Relaxed surfaces of LuTaSn2Ru4 (P4/mmm)

Miller indices refer to the conventional cell with roughly a = 4.5 Å, c = 6.5 Å. A slab's termination, or an adsorbate's site, needn't be the most stable one. Unless it was free, the lattice is the bulk crystal's, which may come from another functional.

A (112) slab (5 Lu, 20 Ru, 10 Sn and 5 Ta atoms), relaxed in r2SCAN:
40
Lattice="6.3145 0 0 0 9.1427 0 0 0 24.5017" pbc="T T F"
Sn 0 0.177 7.374
Lu 0 4.786 7.545
Sn 3.157 4.76 7.561
Ru 1.647 2.341 7.769
Ru 4.667 2.341 7.769
Ta 3.157 0.258 7.863
Ru 1.594 7.138 7.871
Ru 4.72 7.138 7.871
Ru 1.557 0.26 9.93
Ru 4.758 0.26 9.93
Sn 0 2.617 9.929
Ta 0 7.189 9.884
Lu 3.157 2.636 9.996
Ru 1.572 4.95 10.025
Ru 4.742 4.95 10.025
Sn 3.157 7.163 10.014
Ru 1.567 7.207 12.192
Ru 4.748 7.207 12.192
Lu 0 0.42 12.251
Sn 3.157 0.42 12.251
Ru 1.567 2.776 12.309
Ru 4.748 2.776 12.309
Sn 0 4.992 12.251
Ta 3.157 4.992 12.251
Sn 3.157 2.82 14.487
Ru 1.572 5.033 14.477
Ru 4.742 5.033 14.477
Lu 3.157 7.347 14.505
Ru 1.557 0.58 14.572
Ru 4.758 0.58 14.572
Ta 0 2.795 14.618
Sn 0 7.366 14.572
Ta 3.157 0.583 16.639
Ru 1.594 2.846 16.631
Ru 4.72 2.846 16.631
Ru 1.647 7.642 16.733
Ru 4.667 7.642 16.733
Sn 3.157 5.223 16.941
Lu 0 5.197 16.957
Sn 0 0.664 17.127

A (001) slab (2 Lu, 8 Ru, 4 Sn and 2 Ta atoms), relaxed in r2SCAN with the first 8 atoms held:
16
Lattice="4.465 0 0 0 4.465 0 0 0 26.7174" pbc="T T F"
Ru 2.233 0 10.74
Ru 0 2.233 10.74
Lu 0 0 12.486
Sn 2.233 2.233 12.486
Ru 2.233 0 14.232
Ru 0 2.233 14.232
Ta 0 0 15.792
Sn 2.233 2.233 15.792
Ru 2.233 0 7.777
Ru 0 2.233 7.777
Ta 0 0 9.111
Sn 2.233 2.233 9.175
Ru 2.233 0 17.377
Ru 0 2.233 17.377
Sn 2.233 2.233 19.125
Lu 0 0 19.158

A (100) slab (3 Lu, 12 Ru, 6 Sn and 3 Ta atoms), relaxed in r2SCAN with the first 8 atoms held:
24
Lattice="4.465 0 0 0 6.6118 0 0 0 26.4026" pbc="T T F"
Lu 0 0 12.085
Ru 2.233 1.746 12.085
Ta 0 3.306 12.085
Ru 2.233 4.866 12.085
Sn 2.233 0 14.318
Ru 0 1.746 14.318
Sn 2.233 3.306 14.318
Ru 0 4.866 14.318
Lu 0 0 7.337
Ru 2.233 1.804 7.73
Ru 2.233 4.808 7.73
Ta 0 3.306 7.803
Sn 2.233 0 9.786
Ru 0 1.704 9.854
Sn 2.233 3.306 9.911
Ru 0 4.908 9.854
Ru 2.233 1.754 16.534
Ru 2.233 4.858 16.534
Lu 0 0 16.565
Ta 0 3.306 16.635
Ru 0 1.744 18.683
Ru 0 4.868 18.683
Sn 2.233 0 18.81
Sn 2.233 3.306 18.955

A (113) slab (12 Lu, 48 Ru, 24 Sn and 12 Ta atoms), relaxed in r2SCAN:
96
Lattice="6.3145 0 0 0 23.1024 0 0 0 26.0831" pbc="T T F"
Lu 0 0.158 7.645
Sn 3.157 0.277 7.613
Sn 3.157 16.27 8.168
Sn 0 4.59 8.26
Ru 1.686 14.054 8.301
Ru 4.629 14.054 8.301
Ru 1.552 2.353 8.355
Ru 4.762 2.353 8.355
Ta 0 15.993 8.683
Ta 3.157 4.533 8.773
Ru 1.457 18.141 9.009
Ru 4.858 18.141 9.009
Ru 1.65 6.584 9.08
Ru 4.664 6.584 9.08
Lu 3.157 20.51 9.216
Sn 3.157 8.941 9.277
Lu 0 8.985 9.28
Sn 0 20.491 9.342
Ru 1.637 11.178 10.02
Ru 4.677 11.178 10.02
Ru 1.577 22.789 9.954
Ru 4.737 22.789 9.954
Sn 0 13.312 10.212
Ta 3.157 13.453 10.273
Sn 3.157 1.886 10.438
Ta 0 1.953 10.366
Ru 1.581 15.63 10.713
Ru 4.734 15.63 10.713
Ru 1.557 4.11 10.801
Ru 4.757 4.11 10.801
Sn 3.157 17.943 11.153
Sn 0 6.411 11.256
Lu 3.157 6.425 11.332
Lu 0 17.944 11.26
Ru 1.577 8.675 11.744
Ru 4.738 8.675 11.744
Ru 1.589 20.25 11.723
Ru 4.726 20.25 11.723
Ta 0 10.835 12.03
Sn 0 22.416 12.148
Ta 3.157 22.377 12.13
Sn 3.157 10.843 12.177
Ru 1.57 13.046 12.483
Ru 4.744 13.046 12.483
Ru 1.567 1.489 12.569
Ru 4.747 1.489 12.569
Sn 0 15.313 12.979
Lu 3.157 15.32 12.981
Lu 0 3.8 13.102
Sn 3.157 3.807 13.104
Ru 1.59 17.632 13.514
Ru 4.724 17.632 13.514
Ru 1.587 6.075 13.6
Ru 4.728 6.075 13.6
Sn 0 8.278 13.906
Sn 3.157 19.807 13.935
Ta 0 19.846 13.953
Ta 3.157 8.285 14.053
Ru 1.581 10.445 14.339
Ru 4.734 10.445 14.339
Ru 1.569 21.973 14.36
Ru 4.746 21.973 14.36
Lu 3.157 1.176 14.823
Lu 0 12.696 14.751
Sn 3.157 12.709 14.827
Sn 0 1.177 14.93
Ru 1.6 15.01 15.283
Ru 4.714 15.01 15.283
Ru 1.576 3.491 15.371
Ru 4.738 3.491 15.371
Sn 0 17.234 15.645
Ta 3.157 17.168 15.717
Ta 0 5.667 15.81
Sn 3.157 5.808 15.871
Ru 1.52 7.942 16.063
Ru 4.794 7.942 16.063
Ru 1.58 19.433 16.129
Ru 4.734 19.433 16.129
Sn 3.157 21.731 16.741
Lu 3.157 10.135 16.803
Sn 0 10.179 16.806
Lu 0 21.712 16.867
Ru 1.507 12.536 17.003
Ru 4.807 12.536 17.003
Ru 1.7 0.98 17.074
Ru 4.614 0.98 17.074
Ta 0 14.587 17.31
Ta 3.157 3.127 17.4
Ru 1.605 16.768 17.728
Ru 4.71 16.768 17.728
Ru 1.472 5.066 17.782
Ru 4.843 5.066 17.782
Sn 3.157 14.531 17.823
Sn 0 2.85 17.915
Lu 3.157 18.962 18.438
Sn 0 18.843 18.47

A (001) slab (8 Lu, 32 Ru, 16 Sn and 8 Ta atoms), relaxed in r2SCAN:
64
Lattice="6.3145 0 0 0 12.629 0 0 0 28.4635" pbc="T T F"
Lu 3.157 3.175 7.688
Sn 0 3.284 7.684
Sn 3.157 12.503 7.684
Lu 0 12.611 7.688
Ru 1.579 1.579 9.371
Ru 4.736 1.579 9.371
Ru 1.555 4.664 9.449
Ru 4.759 4.664 9.449
Ru 1.602 11.122 9.449
Ru 4.713 11.122 9.449
Ru 1.579 7.893 9.525
Ru 4.736 7.893 9.525
Ta 3.157 3.195 10.934
Sn 3.157 6.28 10.878
Ta 0 6.355 10.874
Ta 3.157 9.431 10.874
Sn 0 9.507 10.878
Ta 0 12.591 10.934
Sn 3.157 0.03 10.984
Sn 0 3.128 10.984
Ru 1.579 1.579 12.533
Ru 4.736 1.579 12.533
Ru 1.59 4.73 12.523
Ru 4.724 4.73 12.523
Ru 1.579 7.893 12.496
Ru 4.736 7.893 12.496
Ru 1.567 11.056 12.523
Ru 4.748 11.056 12.523
Lu 0 6.313 14.207
Sn 3.157 6.317 14.208
Sn 0 9.469 14.208
Lu 3.157 9.474 14.207
Sn 3.157 0.003 14.256
Sn 0 3.155 14.256
Lu 3.157 3.159 14.257
Lu 0 12.627 14.257
Ru 1.567 4.742 15.941
Ru 4.748 4.742 15.941
Ru 1.579 7.893 15.931
Ru 4.736 7.893 15.931
Ru 1.59 11.045 15.941
Ru 4.724 11.045 15.941
Ru 1.579 1.579 15.967
Ru 4.736 1.579 15.967
Ta 0 6.277 17.529
Sn 3.157 6.344 17.48
Sn 0 9.442 17.48
Ta 3.157 9.509 17.529
Ta 0 0.041 17.589
Ta 3.157 3.116 17.589
Sn 0 3.192 17.585
Sn 3.157 12.594 17.585
Ru 1.579 1.579 18.939
Ru 4.736 1.579 18.939
Ru 1.602 4.808 19.015
Ru 4.713 4.808 19.015
Ru 1.555 10.978 19.015
Ru 4.759 10.978 19.015
Ru 1.579 7.893 19.092
Ru 4.736 7.893 19.092
Sn 3.157 6.188 20.78
Lu 0 6.297 20.776
Lu 3.157 9.49 20.776
Sn 0 9.598 20.78
